Relaxed structures from a DFT study of SiCl2F2 adsorbed on Si-terminated PtSi(011) (axes b < a < c)

They can include metastable forms and reference structures, such as a clean host or a free molecule. Learned potentials proposed many of the starting structures, and made any amorphous part.

A slab (Cl2F2Pt48Si49), relaxed in rev-vdW-DF2 with the first 48 atoms held:
101
Lattice="13.2958 0 0 -5.9615 11.8844 0 0 0 27.5" pbc="T T F"
Si 6.135 1.099 6
Si 12.101 1.52 6
Si 1.321 4.07 6
Si 7.286 4.491 6
Si -3.494 7.041 6
Si 2.472 7.462 6
Si 4.988 10.012 6
Si -2.342 10.433 6
Pt 3.877 0.831 6.859
Pt 8.06 2.352 6.859
Pt -0.938 3.802 6.859
Pt 3.245 5.323 6.859
Pt 7.544 6.773 6.859
Pt -1.569 8.294 6.859
Pt 2.729 9.744 6.859
Pt 6.912 11.265 6.859
Pt 10.164 0.376 7.21
Pt 1.167 1.826 7.21
Pt 5.35 3.347 7.21
Pt 9.648 4.797 7.21
Pt 0.535 6.318 7.21
Pt 4.834 7.768 7.21
Pt -4.279 9.289 7.21
Pt 0.019 10.739 7.21
Si 7.906 0.108 8.069
Si 10.422 2.658 8.069
Si 3.091 3.079 8.069
Si 5.607 5.629 8.069
Si -1.723 6.051 8.069
Si 0.793 8.601 8.069
Si 6.758 9.022 8.069
Si -4.021 11.572 8.069
Si 4.608 0.151 9.099
Si 7.124 2.701 9.099
Si -0.206 3.122 9.099
Si 2.31 5.672 9.099
Si 8.275 6.093 9.099
Si -2.505 8.643 9.099
Si 3.461 9.065 9.099
Si 5.977 11.615 9.099
Pt 0.567 0.984 9.958
Pt 4.866 2.433 9.958
Pt 9.049 3.955 9.958
Pt 0.051 5.405 9.958
Pt 4.234 6.926 9.958
Pt 8.533 8.376 9.958
Pt -0.58 9.897 9.958
Pt 3.719 11.347 9.958
Pt 6.953 0.473 10.266
Pt 11.175 1.971 10.266
Pt 2.139 3.445 10.266
Pt 6.361 4.942 10.266
Pt -2.676 6.416 10.266
Pt 1.547 7.913 10.266
Pt 5.805 9.387 10.266
Pt -3.268 10.883 10.266
Si 2.846 1.302 11.119
Si 8.943 1.642 11.119
Si -1.97 4.273 11.12
Si 4.129 4.612 11.121
Si 6.512 7.244 11.121
Si -0.685 7.582 11.121
Si 1.698 10.215 11.121
Si 7.796 10.554 11.118
Si -0.437 1.228 12.289
Si 5.534 1.647 12.288
Si 8.044 4.199 12.287
Si 0.719 4.617 12.289
Si 3.232 7.17 12.289
Si 9.201 7.587 12.289
Si -1.581 10.139 12.288
Si 4.388 10.559 12.289
Pt 10.534 0.985 13.048
Pt 1.547 2.43 13.046
Pt 5.719 3.957 13.048
Pt 10.027 5.4 13.049
Pt 0.906 6.927 13.048
Pt 5.213 8.371 13.049
Pt -3.906 9.896 13.046
Pt 0.399 11.343 13.047
Pt 3.58 0.429 13.197
Pt 7.835 1.905 13.198
Pt -1.238 3.401 13.198
Pt 3.021 4.875 13.2
Pt 7.245 6.372 13.199
Pt -1.792 7.845 13.2
Pt 2.43 9.343 13.2
Pt 6.69 10.816 13.196
Si 1.302 0.17 14.153
Si 3.815 2.72 14.166
Si 9.773 3.145 14.161
Si -0.999 5.692 14.168
Si 4.962 6.115 14.164
Si 7.482 8.662 14.166
Si 0.149 9.085 14.165
Si 2.666 11.634 14.16
F 5.739 11.173 16.666
Cl -0.547 2.037 16.988
F 9.959 1.095 17.179
Si 11.427 0.6 17.513
Cl 11.544 0.151 19.478

A slab (Cl2F2Pt48Si49), relaxed in rev-vdW-DF2 with the first 48 atoms held:
101
Lattice="13.2958 0 0 -5.9615 11.8844 0 0 0 27.5" pbc="T T F"
Si 6.135 1.099 6
Si 12.101 1.52 6
Si 1.321 4.07 6
Si 7.286 4.491 6
Si -3.494 7.041 6
Si 2.472 7.462 6
Si 4.988 10.012 6
Si -2.342 10.433 6
Pt 3.877 0.831 6.859
Pt 8.06 2.352 6.859
Pt -0.938 3.802 6.859
Pt 3.245 5.323 6.859
Pt 7.544 6.773 6.859
Pt -1.569 8.294 6.859
Pt 2.729 9.744 6.859
Pt 6.912 11.265 6.859
Pt 10.164 0.376 7.21
Pt 1.167 1.826 7.21
Pt 5.35 3.347 7.21
Pt 9.648 4.797 7.21
Pt 0.535 6.318 7.21
Pt 4.834 7.768 7.21
Pt -4.279 9.289 7.21
Pt 0.019 10.739 7.21
Si 7.906 0.108 8.069
Si 10.422 2.658 8.069
Si 3.091 3.079 8.069
Si 5.607 5.629 8.069
Si -1.723 6.051 8.069
Si 0.793 8.601 8.069
Si 6.758 9.022 8.069
Si -4.021 11.572 8.069
Si 4.608 0.151 9.099
Si 7.124 2.701 9.099
Si -0.206 3.122 9.099
Si 2.31 5.672 9.099
Si 8.275 6.093 9.099
Si -2.505 8.643 9.099
Si 3.461 9.065 9.099
Si 5.977 11.615 9.099
Pt 0.567 0.984 9.958
Pt 4.866 2.433 9.958
Pt 9.049 3.955 9.958
Pt 0.051 5.405 9.958
Pt 4.234 6.926 9.958
Pt 8.533 8.376 9.958
Pt -0.58 9.897 9.958
Pt 3.719 11.347 9.958
Pt 6.954 0.474 10.265
Pt 11.176 1.97 10.266
Pt 2.138 3.445 10.266
Pt 6.361 4.942 10.264
Pt -2.676 6.416 10.267
Pt 1.546 7.913 10.266
Pt 5.806 9.387 10.266
Pt -3.268 10.884 10.267
Si 2.844 1.302 11.119
Si 8.944 1.642 11.117
Si -1.97 4.273 11.12
Si 4.128 4.613 11.119
Si 6.512 7.244 11.12
Si -0.685 7.583 11.121
Si 1.698 10.215 11.12
Si 7.797 10.554 11.121
Si -0.435 1.227 12.289
Si 5.532 1.645 12.289
Si 8.044 4.198 12.288
Si 0.718 4.619 12.288
Si 3.23 7.171 12.289
Si 9.2 7.588 12.289
Si -1.584 10.14 12.289
Si 4.388 10.559 12.287
Pt 10.535 0.985 13.047
Pt 1.544 2.431 13.047
Pt 5.717 3.956 13.041
Pt 10.025 5.4 13.049
Pt 0.904 6.928 13.049
Pt 5.213 8.372 13.047
Pt -3.909 9.897 13.05
Pt 0.397 11.341 13.044
Pt 3.574 0.428 13.198
Pt 7.834 1.902 13.195
Pt -1.238 3.401 13.199
Pt 3.02 4.878 13.199
Pt 7.242 6.371 13.2
Pt -1.794 7.846 13.2
Pt 2.43 9.343 13.2
Pt 6.689 10.817 13.2
Si 1.295 0.173 14.166
Si 3.81 2.722 14.159
Si 9.777 3.142 14.161
Si -1.001 5.692 14.164
Si 4.96 6.117 14.165
Si 7.482 8.662 14.164
Si 0.148 9.087 14.168
Si 2.671 11.633 14.158
Cl 5.726 0.594 16.987
Cl 6.718 3.796 16.964
F 8.522 1.485 17.303
Si 7.056 1.942 17.696
F 6.974 1.979 19.276

A slab (Cl2F2Pt48Si49), relaxed in rev-vdW-DF2 with the first 48 atoms held:
101
Lattice="13.2958 0 0 -5.9615 11.8844 0 0 0 27.5" pbc="T T F"
Si 6.135 1.099 6
Si 12.101 1.52 6
Si 1.321 4.07 6
Si 7.286 4.491 6
Si -3.494 7.041 6
Si 2.472 7.462 6
Si 4.988 10.012 6
Si -2.342 10.433 6
Pt 3.877 0.831 6.859
Pt 8.06 2.352 6.859
Pt -0.938 3.802 6.859
Pt 3.245 5.323 6.859
Pt 7.544 6.773 6.859
Pt -1.569 8.294 6.859
Pt 2.729 9.744 6.859
Pt 6.912 11.265 6.859
Pt 10.164 0.376 7.21
Pt 1.167 1.826 7.21
Pt 5.35 3.347 7.21
Pt 9.648 4.797 7.21
Pt 0.535 6.318 7.21
Pt 4.834 7.768 7.21
Pt -4.279 9.289 7.21
Pt 0.019 10.739 7.21
Si 7.906 0.108 8.069
Si 10.422 2.658 8.069
Si 3.091 3.079 8.069
Si 5.607 5.629 8.069
Si -1.723 6.051 8.069
Si 0.793 8.601 8.069
Si 6.758 9.022 8.069
Si -4.021 11.572 8.069
Si 4.608 0.151 9.099
Si 7.124 2.701 9.099
Si -0.206 3.122 9.099
Si 2.31 5.672 9.099
Si 8.275 6.093 9.099
Si -2.505 8.643 9.099
Si 3.461 9.065 9.099
Si 5.977 11.615 9.099
Pt 0.567 0.984 9.958
Pt 4.866 2.433 9.958
Pt 9.049 3.955 9.958
Pt 0.051 5.405 9.958
Pt 4.234 6.926 9.958
Pt 8.533 8.376 9.958
Pt -0.58 9.897 9.958
Pt 3.719 11.347 9.958
Pt 6.953 0.474 10.266
Pt 11.175 1.971 10.265
Pt 2.139 3.445 10.265
Pt 6.361 4.941 10.266
Pt -2.676 6.416 10.266
Pt 1.547 7.913 10.266
Pt 5.806 9.387 10.267
Pt -3.267 10.884 10.265
Si 2.846 1.302 11.119
Si 8.943 1.641 11.121
Si -1.97 4.274 11.118
Si 4.129 4.612 11.121
Si 6.511 7.244 11.121
Si -0.685 7.583 11.12
Si 1.698 10.215 11.121
Si 7.797 10.554 11.119
Si -0.437 1.226 12.289
Si 5.536 1.647 12.289
Si 8.045 4.199 12.289
Si 0.72 4.616 12.288
Si 3.231 7.169 12.288
Si 9.2 7.588 12.288
Si -1.58 10.14 12.288
Si 4.386 10.559 12.289
Pt 10.534 0.984 13.045
Pt 1.547 2.427 13.042
Pt 5.72 3.956 13.049
Pt 10.027 5.402 13.047
Pt 0.906 6.926 13.048
Pt 5.212 8.371 13.049
Pt -3.906 9.898 13.046
Pt 0.4 11.343 13.049
Pt 3.581 0.429 13.198
Pt 7.837 1.905 13.201
Pt -1.238 3.399 13.197
Pt 3.021 4.874 13.199
Pt 7.244 6.372 13.2
Pt -1.793 7.847 13.198
Pt 2.43 9.343 13.2
Pt 6.688 10.814 13.197
Si 1.3 0.169 14.155
Si 3.813 2.721 14.166
Si 9.776 3.147 14.163
Si -1 5.692 14.158
Si 4.962 6.115 14.164
Si 7.482 8.663 14.166
Si 0.149 9.086 14.164
Si 2.669 11.634 14.169
F 0.783 3.068 16.66
Cl 11.971 1.021 16.99
F -1.537 3.948 17.296
Si -0.498 2.779 17.548
Cl 0.04 2.776 19.495

A slab (Cl2F2Pt48Si49), relaxed in rev-vdW-DF2 with the first 48 atoms held:
101
Lattice="13.2958 0 0 -5.9615 11.8844 0 0 0 27.5" pbc="T T F"
Si 6.135 1.099 6
Si 12.101 1.52 6
Si 1.321 4.07 6
Si 7.286 4.491 6
Si -3.494 7.041 6
Si 2.472 7.462 6
Si 4.988 10.012 6
Si -2.342 10.433 6
Pt 3.877 0.831 6.859
Pt 8.06 2.352 6.859
Pt -0.938 3.802 6.859
Pt 3.245 5.323 6.859
Pt 7.544 6.773 6.859
Pt -1.569 8.294 6.859
Pt 2.729 9.744 6.859
Pt 6.912 11.265 6.859
Pt 10.164 0.376 7.21
Pt 1.167 1.826 7.21
Pt 5.35 3.347 7.21
Pt 9.648 4.797 7.21
Pt 0.535 6.318 7.21
Pt 4.834 7.768 7.21
Pt -4.279 9.289 7.21
Pt 0.019 10.739 7.21
Si 7.906 0.108 8.069
Si 10.422 2.658 8.069
Si 3.091 3.079 8.069
Si 5.607 5.629 8.069
Si -1.723 6.051 8.069
Si 0.793 8.601 8.069
Si 6.758 9.022 8.069
Si -4.021 11.572 8.069
Si 4.608 0.151 9.099
Si 7.124 2.701 9.099
Si -0.206 3.122 9.099
Si 2.31 5.672 9.099
Si 8.275 6.093 9.099
Si -2.505 8.643 9.099
Si 3.461 9.065 9.099
Si 5.977 11.615 9.099
Pt 0.567 0.984 9.958
Pt 4.866 2.433 9.958
Pt 9.049 3.955 9.958
Pt 0.051 5.405 9.958
Pt 4.234 6.926 9.958
Pt 8.533 8.376 9.958
Pt -0.58 9.897 9.958
Pt 3.719 11.347 9.958
Pt 6.952 0.474 10.266
Pt 11.175 1.97 10.266
Pt 2.139 3.444 10.266
Pt 6.361 4.942 10.266
Pt -2.676 6.416 10.266
Pt 1.546 7.913 10.266
Pt 5.806 9.387 10.266
Pt -3.268 10.884 10.266
Si 2.845 1.302 11.121
Si 8.943 1.641 11.118
Si -1.969 4.273 11.119
Si 4.128 4.613 11.118
Si 6.513 7.245 11.119
Si -0.686 7.583 11.121
Si 1.697 10.216 11.12
Si 7.797 10.554 11.121
Si -0.433 1.226 12.288
Si 5.535 1.646 12.29
Si 8.045 4.199 12.289
Si 0.719 4.619 12.288
Si 3.229 7.171 12.286
Si 9.201 7.589 12.289
Si -1.582 10.142 12.289
Si 4.387 10.559 12.288
Pt 10.537 0.984 13.047
Pt 1.546 2.431 13.047
Pt 5.72 3.957 13.047
Pt 10.028 5.402 13.046
Pt 0.904 6.928 13.048
Pt 5.213 8.372 13.049
Pt -3.908 9.898 13.048
Pt 0.399 11.343 13.05
Pt 3.578 0.43 13.201
Pt 7.838 1.903 13.197
Pt -1.234 3.4 13.197
Pt 3.02 4.876 13.197
Pt 7.244 6.373 13.197
Pt -1.794 7.847 13.2
Pt 2.43 9.343 13.198
Pt 6.69 10.817 13.2
Si 1.297 0.173 14.165
Si 3.812 2.723 14.162
Si 9.783 3.142 14.154
Si -1 5.692 14.166
Si 4.957 6.118 14.154
Si 7.483 8.664 14.167
Si 0.148 9.088 14.165
Si 2.672 11.631 14.164
Cl 6.676 1.948 16.945
Cl 7.954 5.051 16.957
F 5.084 4.416 17.217
Si 6.494 3.835 17.648
F 6.538 3.812 19.23

A slab (Cl2F2Pt48Si49), relaxed in rev-vdW-DF2 with the first 48 atoms held:
101
Lattice="13.2958 0 0 -5.9615 11.8844 0 0 0 27.5" pbc="T T F"
Si 6.135 1.099 6
Si 12.101 1.52 6
Si 1.321 4.07 6
Si 7.286 4.491 6
Si -3.494 7.041 6
Si 2.472 7.462 6
Si 4.988 10.012 6
Si -2.342 10.433 6
Pt 3.877 0.831 6.859
Pt 8.06 2.352 6.859
Pt -0.938 3.802 6.859
Pt 3.245 5.323 6.859
Pt 7.544 6.773 6.859
Pt -1.569 8.294 6.859
Pt 2.729 9.744 6.859
Pt 6.912 11.265 6.859
Pt 10.164 0.376 7.21
Pt 1.167 1.826 7.21
Pt 5.35 3.347 7.21
Pt 9.648 4.797 7.21
Pt 0.535 6.318 7.21
Pt 4.834 7.768 7.21
Pt -4.279 9.289 7.21
Pt 0.019 10.739 7.21
Si 7.906 0.108 8.069
Si 10.422 2.658 8.069
Si 3.091 3.079 8.069
Si 5.607 5.629 8.069
Si -1.723 6.051 8.069
Si 0.793 8.601 8.069
Si 6.758 9.022 8.069
Si -4.021 11.572 8.069
Si 4.608 0.151 9.099
Si 7.124 2.701 9.099
Si -0.206 3.122 9.099
Si 2.31 5.672 9.099
Si 8.275 6.093 9.099
Si -2.505 8.643 9.099
Si 3.461 9.065 9.099
Si 5.977 11.615 9.099
Pt 0.567 0.984 9.958
Pt 4.866 2.433 9.958
Pt 9.049 3.955 9.958
Pt 0.051 5.405 9.958
Pt 4.234 6.926 9.958
Pt 8.533 8.376 9.958
Pt -0.58 9.897 9.958
Pt 3.719 11.347 9.958
Pt 6.953 0.473 10.266
Pt 11.175 1.97 10.266
Pt 2.139 3.445 10.266
Pt 6.361 4.942 10.266
Pt -2.675 6.416 10.265
Pt 1.547 7.913 10.266
Pt 5.805 9.388 10.265
Pt -3.268 10.884 10.267
Si 2.845 1.302 11.121
Si 8.943 1.641 11.12
Si -1.969 4.273 11.119
Si 4.129 4.612 11.121
Si 6.512 7.246 11.117
Si -0.685 7.583 11.12
Si 1.697 10.215 11.121
Si 7.796 10.554 11.12
Si -0.435 1.228 12.288
Si 5.534 1.646 12.289
Si 8.044 4.197 12.29
Si 0.72 4.617 12.288
Si 3.23 7.171 12.287
Si 9.201 7.587 12.288
Si -1.583 10.14 12.289
Si 4.385 10.56 12.289
Pt 10.535 0.985 13.047
Pt 1.546 2.429 13.049
Pt 5.718 3.955 13.047
Pt 10.027 5.398 13.043
Pt 0.905 6.928 13.047
Pt 5.211 8.373 13.046
Pt -3.909 9.897 13.049
Pt 0.397 11.343 13.049
Pt 3.577 0.429 13.2
Pt 7.835 1.903 13.2
Pt -1.236 3.401 13.199
Pt 3.021 4.876 13.2
Pt 7.242 6.37 13.194
Pt -1.793 7.845 13.199
Pt 2.428 9.344 13.2
Pt 6.687 10.818 13.198
Si 1.295 0.172 14.164
Si 3.815 2.721 14.165
Si 9.779 3.143 14.161
Si -0.997 5.691 14.165
Si 4.96 6.117 14.16
Si 7.478 8.663 14.157
Si 0.146 9.086 14.165
Si 2.667 11.634 14.165
F 7.53 4.519 16.63
Cl 9.577 6.625 16.969
F 6.647 6.828 17.289
Si 7.822 5.791 17.527
Cl 7.834 5.241 19.471
